Relaxed structures: Pm-3m Ni3Ge(100) on Fm-3m TaN(100)

4 cells of Ni3Ge(100) on 5 of TaN(100), with [001] along [01-3]; the film is strained by −1.5% and −1.5% in the plane and +1.6% along its normal. The learned potential PET-MAD placed the film on the substrate, for up to three pairs of terminations. DFT then relaxed up to 6 Å on each side of the interface, with the rest of the substrate held and the rest of the film rigid, and the same atoms of each slab alone.

The interface (16 Ge, 30 N, 48 Ni and 30 Ta atoms), relaxed in r2SCAN+rVV10:
124
Lattice="3.1032 6.2063 0 -6.2063 3.1032 0 0 0 40.32" pbc="T T F"
N -3.381 3.003 7.096
N -0.277 3.003 7.096
N -3.381 6.106 7.096
N -0.277 6.106 7.096
N 2.826 6.106 7.096
Ta -1.831 1.448 7.458
Ta -4.934 4.551 7.458
Ta -1.831 4.551 7.458
Ta 1.272 4.551 7.458
Ta -1.831 7.654 7.458
Ta -3.341 3.025 9.383
Ta -0.238 3.025 9.383
Ta -3.341 6.128 9.383
Ta -0.238 6.128 9.383
Ta 2.865 6.128 9.383
N -1.789 1.476 9.634
N -4.892 4.58 9.634
N -1.789 4.58 9.634
N 1.314 4.58 9.634
N -1.789 7.683 9.634
N -3.404 3.011 11.638
N -0.301 3.011 11.638
N -3.404 6.114 11.638
N -0.301 6.114 11.638
N 2.802 6.114 11.638
Ta -1.844 1.462 11.849
Ta -4.947 4.565 11.849
Ta -1.844 4.565 11.849
Ta 1.259 4.565 11.849
Ta -1.844 7.668 11.849
Ta -3.334 3.139 13.758
Ta -3.155 6.195 13.848
Ta -0.246 2.878 13.854
N 1.296 4.593 13.913
N -1.973 1.487 13.979
N -1.706 4.494 14.031
N -1.759 7.889 14.035
N -4.735 4.697 14.068
Ta 2.863 6.29 14.109
Ta -0.372 6.164 14.237
Ta -1.741 1.446 16.122
N -0.25 3.076 16.12
Ta -5.022 4.551 16.149
Ta 1.3 4.668 16.104
N -3.35 3.078 16.186
Ta -1.74 4.714 16.156
N -3.37 6.135 16.237
Ta -1.772 7.643 16.172
N 2.894 6.085 16.42
N -0.201 6.203 16.501
N -1.725 1.594 18.23
N 1.274 4.517 18.22
N -4.919 4.65 18.245
N -1.743 4.562 18.247
N -1.781 7.71 18.362
Ta -3.343 3.118 18.764
Ta -0.23 3.061 18.843
Ta -3.325 6.103 18.767
Ta 2.81 6.086 18.777
Ta -0.154 6.233 18.802
Ni -1.767 7.713 20.439
Ni -5.622 3.903 20.847
Ni -2.517 2.297 20.858
Ni -3.303 4.619 20.865
Ni -0.991 5.33 20.878
Ni 1.348 6.169 20.869
Ni -4.118 6.934 20.863
Ni -0.212 3.063 21.102
Ge -4.104 3.053 22.607
Ge -2.522 6.182 22.619
Ni -0.27 6.986 22.616
Ni -3.247 8.459 22.612
Ge -0.981 1.463 22.695
Ni -1.82 3.84 22.735
Ge 0.565 4.666 22.698
Ni -4.806 5.387 22.727
Ni -0.207 3.065 24.444
Ni -5.638 3.832 24.445
Ni -0.984 5.402 24.446
Ni 1.344 6.168 24.423
Ni -4.073 6.957 24.447
Ni -2.549 2.276 24.451
Ni -3.312 4.616 24.484
Ni -1.759 7.721 24.454
Ge -0.984 1.514 26.237
Ge -4.087 3.066 26.237
Ni -1.76 3.841 26.237
Ge 0.568 4.617 26.237
Ni -4.863 5.393 26.237
Ge -2.536 6.169 26.237
Ni -0.208 6.945 26.237
Ni -3.311 8.496 26.237
Ni -2.536 2.29 28.026
Ni -0.208 3.066 28.026
Ni -5.639 3.841 28.026
Ni -3.311 4.617 28.026
Ni -0.984 5.393 28.026
Ni 1.343 6.169 28.026
Ni -4.087 6.945 28.026
Ni -1.76 7.72 28.026
Ge -0.984 1.515 29.79
Ge -4.087 3.067 29.79
Ni -1.761 3.843 29.808
Ge 0.568 4.618 29.79
Ni -4.864 5.394 29.808
Ge -2.535 6.17 29.79
Ni -0.21 6.946 29.808
Ni -3.313 8.498 29.808
Ni -2.535 2.293 31.591
Ni -0.209 3.069 31.592
Ni -5.638 3.845 31.591
Ni -3.312 4.621 31.592
Ni -0.983 5.396 31.591
Ni 1.343 6.172 31.592
Ni -4.087 6.948 31.591
Ni -1.76 7.724 31.592
Ge -0.982 1.518 33.332
Ge -4.085 3.069 33.332
Ni -1.759 3.844 33.341
Ge 0.569 4.621 33.332
Ni -4.862 5.395 33.341
Ge -2.534 6.172 33.332
Ni -0.207 6.947 33.341
Ni -3.31 8.498 33.341

The strained slab of Pm-3m Ni3Ge(100) alone (16 Ge and 48 Ni atoms), relaxed in r2SCAN+rVV10:
64
Lattice="3.1032 6.2063 0 -6.2063 3.1032 0 0 0 25.6" pbc="T T F"
Ni 0.151 0.942 6.536
Ni -2.159 2.096 6.536
Ni -0.03 3.468 6.536
Ni -3.53 4.226 6.536
Ni -1.401 5.596 6.536
Ni 1.125 5.777 6.536
Ni -3.711 6.751 6.536
Ni -1.581 8.122 6.536
Ni -1.78 3.846 8.267
Ni -4.884 5.398 8.267
Ni -0.229 6.95 8.267
Ni -3.332 8.501 8.267
Ge -1.005 1.518 8.444
Ge -4.108 3.071 8.444
Ge 0.547 4.622 8.444
Ge -2.556 6.173 8.444
Ni -2.551 2.292 10.137
Ni -0.226 3.075 10.137
Ni -5.664 3.849 10.137
Ni -3.335 4.617 10.137
Ni -1.01 5.4 10.137
Ni 1.32 6.168 10.137
Ni -4.103 6.947 10.137
Ni -1.778 7.73 10.137
Ge -1.005 1.518 11.936
Ge -4.108 3.07 11.936
Ni -1.781 3.846 11.936
Ge 0.547 4.621 11.936
Ni -4.884 5.397 11.936
Ge -2.556 6.173 11.936
Ni -0.229 6.949 11.936
Ni -3.332 8.5 11.936
Ni -2.556 2.294 13.725
Ni -0.229 3.07 13.725
Ni -5.66 3.846 13.725
Ni -3.332 4.621 13.725
Ni -1.005 5.397 13.725
Ni 1.323 6.173 13.725
Ni -4.108 6.949 13.725
Ni -1.781 7.725 13.725
Ge -1.004 1.519 15.489
Ge -4.108 3.071 15.489
Ni -1.782 3.847 15.506
Ge 0.547 4.622 15.489
Ni -4.885 5.399 15.506
Ge -2.556 6.174 15.489
Ni -0.231 6.95 15.506
Ni -3.334 8.502 15.506
Ni -2.556 2.297 17.289
Ni -0.229 3.073 17.29
Ni -5.659 3.849 17.289
Ni -3.333 4.625 17.29
Ni -1.004 5.4 17.289
Ni 1.322 6.176 17.29
Ni -4.107 6.952 17.289
Ni -1.781 7.728 17.29
Ge -1.003 1.522 19.031
Ge -4.106 3.073 19.031
Ni -1.779 3.848 19.039
Ge 0.549 4.625 19.031
Ni -4.883 5.399 19.039
Ge -2.554 6.176 19.031
Ni -0.228 6.951 19.039
Ni -3.331 8.502 19.039

The interface (16 Ge, 30 N, 48 Ni and 30 Ta atoms), relaxed in r2SCAN+rVV10:
124
Lattice="3.1032 6.2063 0 -6.2063 3.1032 0 0 0 40.32" pbc="T T F"
N -3.381 3.003 7.01
N -0.277 3.003 7.01
N -3.381 6.106 7.01
N -0.277 6.106 7.01
N 2.826 6.106 7.01
Ta -1.831 1.448 7.371
Ta -4.934 4.551 7.371
Ta -1.831 4.551 7.371
Ta 1.272 4.551 7.371
Ta -1.831 7.654 7.371
Ta -3.341 3.025 9.296
Ta -0.238 3.025 9.296
Ta -3.341 6.128 9.296
Ta -0.238 6.128 9.296
Ta 2.865 6.128 9.296
N -1.789 1.476 9.547
N -4.892 4.58 9.547
N -1.789 4.58 9.547
N 1.314 4.58 9.547
N -1.789 7.683 9.547
N -3.404 3.011 11.551
N -0.301 3.011 11.551
N -3.404 6.114 11.551
N -0.301 6.114 11.551
N 2.802 6.114 11.551
Ta -1.844 1.462 11.762
Ta -4.947 4.565 11.762
Ta -1.844 4.565 11.762
Ta 1.259 4.565 11.762
Ta -1.844 7.668 11.762
Ta -0.203 0.112 13.74
Ta -3.309 3.001 13.685
N 1.358 4.58 13.815
Ta -3.139 6.115 13.782
N -1.887 1.455 13.926
N -1.702 4.406 13.88
N -4.706 4.628 13.942
Ta -0.346 6.136 14.033
N -1.838 7.842 13.983
Ta -0.195 2.891 14.136
Ta -1.709 4.622 16.044
Ta 1.254 4.589 16.012
Ta -1.685 1.51 16.079
N -3.312 3.025 16.076
Ta -4.963 4.645 16.062
N -3.336 6.127 16.102
N 2.912 6.101 16.09
Ta -1.725 7.564 16.054
N -0.144 6.185 16.324
N -0.243 3.074 16.432
N -1.739 1.465 18.176
N -4.826 4.572 18.154
N -1.83 4.631 18.161
N 1.39 4.637 18.152
N -1.792 7.714 18.179
Ta -3.257 2.979 18.64
Ta -0.287 6.111 18.615
Ta -3.377 6.217 18.688
Ta 2.955 6.16 18.681
Ta -0.214 3.044 18.756
Ni -1.965 3.548 20.871
Ni -4.655 5.671 20.881
Ni 0.001 7.085 20.911
Ni -3.503 8.332 20.94
Ge -0.756 1.502 20.984
Ge -4.308 3.024 21.024
Ge 0.347 4.62 20.959
Ge -2.303 6.191 21.052
Ni -0.2 3.06 22.75
Ni -3.306 4.604 22.7
Ni -5.63 3.842 22.768
Ni -0.975 5.369 22.767
Ni 1.347 6.158 22.771
Ni -1.748 7.713 22.786
Ni -2.525 2.274 22.879
Ni -4.083 6.939 22.888
Ge -0.996 1.505 24.595
Ge -4.058 3.062 24.595
Ni -1.738 3.864 24.581
Ge 0.591 4.607 24.6
Ni -4.874 5.349 24.582
Ge -2.55 6.152 24.593
Ni -0.222 6.905 24.591
Ni -3.284 8.518 24.59
Ni -2.531 2.28 26.376
Ni -0.203 3.056 26.376
Ni -5.634 3.832 26.376
Ni -3.306 4.608 26.376
Ni -0.979 5.384 26.376
Ni 1.348 6.159 26.376
Ni -4.082 6.935 26.376
Ni -1.755 7.711 26.376
Ge -0.979 1.504 28.165
Ge -4.082 3.056 28.165
Ni -1.755 3.832 28.165
Ge 0.573 4.608 28.165
Ni -4.858 5.384 28.165
Ge -2.531 6.159 28.165
Ni -0.203 6.935 28.165
Ni -3.306 8.487 28.165
Ni -2.533 2.281 29.943
Ni -0.205 3.055 29.945
Ni -5.636 3.832 29.943
Ni -3.308 4.607 29.945
Ni -0.981 5.384 29.943
Ni 1.346 6.159 29.945
Ni -4.084 6.936 29.943
Ni -1.757 7.71 29.945
Ge -0.98 1.506 31.73
Ge -4.083 3.057 31.73
Ni -1.755 3.834 31.726
Ge 0.572 4.609 31.73
Ni -4.859 5.386 31.726
Ge -2.531 6.16 31.73
Ni -0.204 6.937 31.726
Ni -3.307 8.489 31.726
Ni -2.531 2.283 33.429
Ni -0.205 3.058 33.429
Ni -5.634 3.835 33.429
Ni -3.308 4.61 33.429
Ni -0.979 5.386 33.429
Ni 1.347 6.161 33.429
Ni -4.082 6.938 33.429
Ni -1.756 7.713 33.429

The strained slab of Pm-3m Ni3Ge(100) alone (16 Ge and 48 Ni atoms), relaxed in r2SCAN+rVV10:
64
Lattice="3.1032 6.2063 0 -6.2063 3.1032 0 0 0 25.6" pbc="T T F"
Ge -1.009 1.518 6.62
Ge -4.113 3.07 6.62
Ni -1.785 3.845 6.55
Ge 0.542 4.621 6.62
Ni -4.888 5.397 6.55
Ge -2.561 6.173 6.62
Ni -0.234 6.948 6.55
Ni -3.337 8.5 6.55
Ni -2.561 2.294 8.343
Ni -0.234 3.069 8.343
Ni -5.664 3.845 8.343
Ni -3.337 4.621 8.343
Ni -1.01 5.397 8.343
Ni 1.318 6.173 8.343
Ni -4.113 6.948 8.343
Ni -1.785 7.724 8.343
Ni -1.785 3.845 10.119
Ni -4.888 5.397 10.119
Ni -0.234 6.948 10.119
Ni -3.337 8.5 10.119
Ge -1.009 1.518 10.187
Ge -4.113 3.069 10.187
Ge 0.542 4.621 10.187
Ge -2.561 6.173 10.187
Ni -2.561 2.293 11.931
Ni -0.234 3.069 11.931
Ni -5.664 3.845 11.931
Ni -3.337 4.621 11.931
Ni -1.009 5.397 11.931
Ni 1.318 6.173 11.931
Ni -4.113 6.948 11.931
Ni -1.785 7.724 11.931
Ge -1.009 1.518 13.72
Ge -4.113 3.069 13.72
Ni -1.785 3.845 13.72
Ge 0.542 4.621 13.72
Ni -4.888 5.397 13.72
Ge -2.561 6.173 13.72
Ni -0.234 6.948 13.72
Ni -3.337 8.5 13.72
Ni -2.563 2.294 15.498
Ni -0.236 3.069 15.499
Ni -5.666 3.846 15.498
Ni -3.339 4.62 15.499
Ni -1.012 5.397 15.498
Ni 1.316 6.172 15.499
Ni -4.115 6.949 15.498
Ni -1.787 7.723 15.499
Ge -1.01 1.519 17.284
Ge -4.114 3.07 17.284
Ni -1.786 3.848 17.28
Ge 0.541 4.622 17.284
Ni -4.889 5.399 17.28
Ge -2.562 6.174 17.284
Ni -0.234 6.951 17.28
Ni -3.337 8.502 17.28
Ni -2.562 2.296 18.983
Ni -0.235 3.071 18.983
Ni -5.665 3.848 18.983
Ni -3.338 4.623 18.983
Ni -1.01 5.399 18.983
Ni 1.316 6.174 18.983
Ni -4.113 6.951 18.983
Ni -1.787 7.726 18.983
